Relaxed structures: Fd-3m MgAl2O4(110) on F-43m InSb(110)

2 cells of MgAl2O4(110) on 3 of InSb(110), with [001] along [1-1-2]; the film is strained by −0.8% and −0.8% in the plane and +0.6% along its normal. The learned potential PET-MAD placed the film on the substrate, for up to three pairs of terminations. DFT then relaxed up to 6 Å on each side of the interface, with the rest of the substrate held and the rest of the film rigid, and the same atoms of each slab alone.

The interface (56 Al, 30 In, 28 Mg, 112 O and 30 Sb atoms), relaxed in r2SCAN+rVV10:
256
Lattice="4.6157 6.5275 0 -9.2313 6.5275 0 0 0 57.6" pbc="T T F"
Sb -4.616 5.098 7.257
Sb 0 5.098 7.257
Sb -4.616 11.625 7.257
In -2.311 3.734 8.074
In 2.305 3.734 8.074
In -2.311 10.262 8.074
In -4.609 6.472 9.758
In 0.006 6.472 9.758
In -4.609 13 9.758
Sb -6.917 8.11 9.852
Sb -2.302 8.11 9.852
Sb 2.314 8.11 9.852
In -2.308 3.264 12.126
In 2.308 3.264 12.126
Sb -4.616 4.896 12.126
Sb 0 4.896 12.126
In -2.308 9.791 12.126
Sb -4.616 11.423 12.126
In 0 0 14.434
Sb -2.308 1.632 14.434
In -4.616 6.527 14.434
In 0 6.527 14.434
Sb -6.924 8.159 14.434
Sb -2.308 8.159 14.434
In -2.308 3.264 16.742
In 2.308 3.264 16.742
Sb -4.616 4.896 16.742
Sb 0 4.896 16.742
In -2.308 9.791 16.742
Sb -4.616 11.423 16.742
In 0 0 19.05
Sb -2.308 1.632 19.05
In -4.616 6.527 19.05
In 0 6.527 19.05
Sb -6.924 8.159 19.05
Sb -2.308 8.159 19.05
In -2.308 3.264 21.358
In 2.308 3.264 21.358
Sb -4.616 4.896 21.358
Sb 0 4.896 21.358
In -2.308 9.791 21.358
Sb -4.616 11.423 21.358
In 0 0 23.665
Sb -2.308 1.632 23.665
In -4.616 6.527 23.665
In 0 6.527 23.665
Sb -6.924 8.159 23.665
Sb -2.308 8.159 23.665
In 2.256 3.439 25.825
Sb -4.553 4.588 25.779
In -2.435 9.766 25.989
Sb -4.643 11.469 25.994
In -2.159 3.069 26.119
Sb -0.065 5.008 26.058
In -4.375 6.718 27.482
Sb -6.754 8.07 27.823
In 0.035 0.249 28.16
In -0.065 6.919 28.207
Sb -2.481 8.46 28.504
Sb -2.22 1.796 28.646
O -0.829 6.026 30.029
O 2.172 4.028 30.206
O -3.683 3.978 30.302
O -8.416 7.104 30.318
Al -7.356 8.828 30.304
Al -2.384 5.234 30.404
Mg 0.466 4.64 31.271
Mg -0.882 7.691 31.415
Mg -5.62 11.128 31.389
O -3.414 6.207 31.473
O -6.278 7.889 31.461
Mg -4.347 7.857 31.495
Al -4.905 4.304 31.603
Al -7.42 6.189 31.601
O -1.471 9.537 31.607
O -3.656 11.143 31.574
O 0.705 2.674 31.682
Al -2.712 2.904 31.729
O -1.57 4.35 31.717
O 3.15 6.4 31.666
O 0.973 7.944 31.657
Al -0.313 1.171 31.769
O -6.027 5.404 32.497
O -1.552 2.017 32.841
Al -2.677 10.209 32.822
O -3.724 3.928 32.913
Al 1.951 6.981 32.903
O -8.248 7.083 32.942
Al -2.558 5.41 33.046
Al -7.235 8.676 33.031
O 0.89 5.441 33.074
O -1.478 6.926 33.135
O -3.732 8.704 33.094
O -6.136 10.186 33.1
Mg -5.522 6.153 34.33
Mg -0.874 2.945 34.397
O 1.041 2.935 34.432
Al 2.005 4.582 34.38
O -1.518 4.744 34.443
O -3.589 6.215 34.392
Al -0.28 6.198 34.398
O 2.956 6.196 34.417
O 0.919 7.645 34.42
Al -2.594 7.846 34.395
O -6.121 7.991 34.393
Mg 0.252 9.425 34.436
Al -4.915 9.471 34.39
O -1.655 9.498 34.371
O -3.669 10.914 34.368
Mg -4.379 12.68 34.456
O 0.915 5.47 35.671
O -1.512 6.935 35.671
O -3.7 8.734 35.671
O -6.128 10.198 35.671
Al -2.606 5.387 35.829
Al 2.01 7.019 35.829
Al -7.222 8.651 35.829
Al -2.606 10.282 35.829
O -1.513 2.04 35.988
O -3.701 3.839 35.988
O -6.128 5.303 35.988
O -8.316 7.102 35.988
Al -0.298 1.308 37.263
O 0.923 2.769 37.263
Al -2.607 2.939 37.263
Al -4.914 4.571 37.263
O -1.637 4.577 37.263
Mg 0.285 4.581 37.263
O -3.692 6.033 37.263
Al -7.223 6.202 37.263
O 3.096 6.373 37.263
O -6.252 7.841 37.263
Mg -4.331 7.845 37.263
Mg -0.882 7.824 37.263
O 1.04 7.827 37.263
O -1.519 9.637 37.263
Mg -5.498 11.088 37.263
O -3.576 11.091 37.263
O -1.512 2.039 38.538
O -3.7 3.838 38.538
O -6.128 5.303 38.538
O -8.316 7.102 38.538
Al -2.606 5.387 38.696
Al 2.01 7.019 38.696
Al -7.222 8.65 38.696
Al -2.606 10.283 38.696
O 0.915 5.47 38.855
O -1.513 6.935 38.855
O -3.701 8.734 38.855
O -6.128 10.199 38.855
Mg -0.882 2.929 40.13
O 1.04 2.931 40.13
Al 2.009 4.571 40.13
O -1.519 4.741 40.13
Mg -5.498 6.192 40.13
O -3.576 6.195 40.13
Al -0.298 6.203 40.13
O 2.979 6.209 40.13
O 0.923 7.665 40.13
Al -2.607 7.834 40.13
O -6.135 8.005 40.13
Al -4.914 9.467 40.13
O -1.637 9.473 40.13
Mg 0.285 9.477 40.13
O -3.692 10.928 40.13
Mg -4.331 12.74 40.13
O 0.915 5.47 41.406
O -1.512 6.935 41.405
O -3.7 8.734 41.406
O -6.128 10.198 41.405
Al -2.606 5.387 41.563
Al 2.01 7.019 41.563
Al -7.222 8.651 41.563
Al -2.606 10.282 41.563
O -1.513 2.04 41.722
O -3.701 3.839 41.722
O -6.128 5.303 41.722
O -8.316 7.102 41.722
Al -0.298 1.308 42.997
O 0.923 2.769 42.997
Al -2.607 2.939 42.997
Al -4.914 4.571 42.997
O -1.637 4.577 42.997
Mg 0.285 4.581 42.997
O -3.692 6.033 42.997
Al -7.223 6.202 42.997
O 3.096 6.373 42.997
O -6.252 7.841 42.997
Mg -4.331 7.845 42.997
Mg -0.882 7.824 42.997
O 1.04 7.827 42.997
O -1.519 9.637 42.997
Mg -5.498 11.088 42.997
O -3.576 11.091 42.997
O -1.512 2.039 44.272
O -3.7 3.838 44.273
O -6.128 5.303 44.272
O -8.316 7.102 44.273
Al -2.606 5.387 44.431
Al 2.01 7.019 44.431
Al -7.222 8.65 44.431
Al -2.606 10.283 44.431
O 0.915 5.47 44.589
O -1.513 6.935 44.589
O -3.701 8.734 44.589
O -6.128 10.199 44.589
O 1.031 2.948 45.835
O -1.504 4.739 45.83
O -3.585 6.211 45.835
O -6.12 8.003 45.83
Mg 0.24 9.41 45.806
Mg -4.375 12.674 45.806
Mg -0.896 2.909 45.884
Al 2.021 4.586 45.868
Mg -5.512 6.173 45.884
Al -0.286 6.22 45.867
O 2.961 6.211 45.858
O 0.935 7.647 45.855
Al -2.594 7.849 45.868
Al -4.902 9.484 45.867
O -1.654 9.475 45.858
O -3.681 10.911 45.855
Al -2.595 5.404 47.184
O 0.906 5.454 47.153
O -1.521 6.917 47.176
Al -7.211 8.667 47.184
O -3.71 8.717 47.153
O -6.137 10.181 47.176
O -3.685 3.877 47.3
O -8.301 7.141 47.3
Al 1.987 6.972 47.401
Al -2.629 10.236 47.401
O -1.499 2.043 47.553
O -6.114 5.307 47.553
Al -0.267 1.137 48.583
Al -2.776 2.907 48.564
Al -4.882 4.401 48.583
O -1.626 4.443 48.632
Al -7.392 6.171 48.564
O -6.241 7.706 48.632
O 0.991 7.889 48.638
O -3.625 11.153 48.638
O 0.808 2.756 48.679
Mg 0.274 4.6 48.721
O -3.807 6.019 48.679
O 3.176 6.339 48.655
Mg -4.341 7.864 48.721
O -1.44 9.603 48.655
Mg -0.897 7.782 48.987
Mg -5.513 11.046 48.987
O -3.662 3.876 49.926
Al -2.61 5.344 49.858
O -8.278 7.139 49.926
Al -7.225 8.608 49.858
O -1.613 6.601 50.357
O -6.228 9.864 50.357

The strained slab of Fd-3m MgAl2O4(110) alone (56 Al, 28 Mg and 112 O atoms), relaxed in r2SCAN+rVV10:
196
Lattice="4.6157 6.5275 0 -9.2313 6.5275 0 0 0 33.6" pbc="T T F"
O -1.048 6.143 6.668
O -5.664 9.406 6.667
O -3.59 3.849 6.89
O -8.205 7.113 6.89
Al -2.493 5.274 7.015
Al -7.109 8.537 7.015
Mg 0.165 4.8 7.933
Mg -0.843 7.726 7.873
Mg -4.45 8.063 7.933
Mg -5.459 10.99 7.873
O 0.861 2.865 7.965
O -3.755 6.129 7.966
O 3.193 6.306 8.101
O -1.423 9.569 8.101
Al -0.256 1.132 8.166
Al -4.872 4.396 8.166
O 1.016 7.88 8.209
O -3.6 11.144 8.21
Al -2.774 2.891 8.309
Al -7.39 6.154 8.308
O -1.667 4.383 8.358
O -6.282 7.647 8.358
O -1.462 2.003 9.251
O -6.078 5.266 9.251
Al 2.017 6.934 9.402
Al -2.598 10.197 9.402
O -3.744 3.902 9.513
O -8.359 7.165 9.512
O 0.896 5.439 9.633
O -1.517 6.905 9.648
O -3.719 8.703 9.633
O -6.133 10.169 9.648
Al -2.59 5.384 9.66
Al -7.206 8.648 9.66
Mg -0.892 2.905 10.917
Al 2.011 4.577 10.938
Mg -5.508 6.168 10.917
O 2.96 6.197 10.943
Al -2.605 7.841 10.938
O -1.656 9.461 10.943
O 1.03 2.946 10.974
O -1.508 4.731 11.019
O -3.586 6.21 10.974
Al -0.278 6.213 10.95
O 0.945 7.645 10.961
O -6.124 7.994 11.019
Mg 0.237 9.408 11.021
Al -4.894 9.477 10.95
O -3.671 10.909 10.961
Mg -4.378 12.672 11.021
O 0.917 5.469 12.233
O -1.511 6.934 12.232
O -3.699 8.733 12.233
O -6.126 10.197 12.232
Al -2.604 5.386 12.391
Al 2.012 7.018 12.391
Al -7.22 8.65 12.391
Al -2.604 10.281 12.391
O -1.511 2.039 12.549
O -3.699 3.838 12.549
O -6.127 5.302 12.549
O -8.315 7.101 12.549
Al -0.296 1.307 13.824
O 0.925 2.768 13.824
Al -2.605 2.938 13.824
Al -4.912 4.57 13.824
O -1.635 4.576 13.824
Mg 0.287 4.58 13.825
O -3.691 6.032 13.824
Al -7.221 6.202 13.824
O 3.098 6.372 13.824
O -6.251 7.84 13.824
Mg -4.329 7.844 13.825
Mg -0.88 7.823 13.825
O 1.042 7.826 13.824
O -1.518 9.636 13.824
Mg -5.496 11.087 13.825
O -3.574 11.09 13.824
O -1.511 2.038 15.099
O -3.699 3.837 15.1
O -6.126 5.302 15.099
O -8.314 7.101 15.1
Al -2.604 5.386 15.258
Al 2.012 7.018 15.258
Al -7.22 8.649 15.258
Al -2.604 10.281 15.258
O 0.917 5.469 15.416
O -1.511 6.934 15.416
O -3.699 8.733 15.416
O -6.127 10.198 15.416
Mg -0.88 2.928 16.692
O 1.042 2.93 16.691
Al 2.01 4.57 16.691
O -1.518 4.74 16.691
Mg -5.496 6.191 16.692
O -3.574 6.194 16.691
Al -0.296 6.202 16.691
O 2.981 6.208 16.691
O 0.925 7.664 16.691
Al -2.605 7.833 16.691
O -6.133 8.004 16.691
Al -4.912 9.466 16.691
O -1.635 9.472 16.691
Mg 0.287 9.476 16.692
O -3.691 10.927 16.691
Mg -4.329 12.739 16.692
O 0.917 5.469 17.967
O -1.511 6.934 17.966
O -3.699 8.733 17.967
O -6.126 10.197 17.966
Al -2.604 5.386 18.125
Al 2.012 7.018 18.125
Al -7.22 8.65 18.125
Al -2.604 10.281 18.125
O -1.511 2.039 18.283
O -3.699 3.838 18.283
O -6.127 5.302 18.283
O -8.315 7.101 18.283
Al -0.296 1.307 19.558
O 0.925 2.768 19.558
Al -2.605 2.938 19.558
Al -4.912 4.57 19.558
O -1.635 4.576 19.558
Mg 0.287 4.58 19.559
O -3.691 6.032 19.558
Al -7.221 6.202 19.558
O 3.098 6.372 19.558
O -6.251 7.84 19.558
Mg -4.329 7.844 19.559
Mg -0.88 7.823 19.559
O 1.042 7.826 19.558
O -1.518 9.636 19.558
Mg -5.496 11.087 19.559
O -3.574 11.09 19.558
O -1.511 2.038 20.834
O -3.699 3.837 20.834
O -6.126 5.302 20.834
O -8.314 7.101 20.834
Al -2.604 5.386 20.992
Al 2.012 7.018 20.992
Al -7.22 8.649 20.992
Al -2.604 10.281 20.992
O 0.917 5.469 21.15
O -3.699 8.733 21.15
O -1.511 6.934 21.15
O -6.127 10.198 21.15
Mg -0.894 2.908 22.446
O 1.032 2.947 22.396
Al 2.023 4.585 22.429
O -1.503 4.738 22.392
Mg -5.51 6.172 22.446
O -3.583 6.21 22.396
Al -0.284 6.219 22.429
O 2.963 6.21 22.419
O 0.936 7.646 22.417
Al -2.593 7.849 22.429
O -6.118 8.002 22.392
Mg 0.242 9.409 22.368
Al -4.9 9.483 22.429
O -1.652 9.474 22.419
O -3.679 10.91 22.417
Mg -4.373 12.673 22.368
Al -2.593 5.402 23.745
O 0.907 5.453 23.715
O -1.519 6.916 23.737
Al -7.209 8.666 23.745
O -3.708 8.716 23.715
O -6.135 10.18 23.737
O -3.683 3.877 23.862
O -8.299 7.14 23.862
Al 1.989 6.971 23.962
Al -2.627 10.235 23.962
O -1.497 2.042 24.114
O -6.113 5.306 24.114
Al -0.265 1.136 25.145
Al -2.774 2.906 25.125
Al -4.88 4.399 25.145
Al -7.39 6.17 25.125
O 0.81 2.755 25.24
O -1.624 4.442 25.193
O -3.806 6.018 25.24
O 3.177 6.338 25.216
O -6.24 7.705 25.193
O 0.992 7.888 25.2
O -1.438 9.602 25.216
O -3.623 11.152 25.2
Mg 0.276 4.599 25.283
Mg -4.34 7.863 25.283
Mg -0.896 7.781 25.548
Mg -5.511 11.045 25.548
Al -2.608 5.343 26.419
Al -7.224 8.607 26.419
O -3.66 3.874 26.488
O -8.276 7.138 26.488
O -1.611 6.6 26.919
O -6.227 9.864 26.919
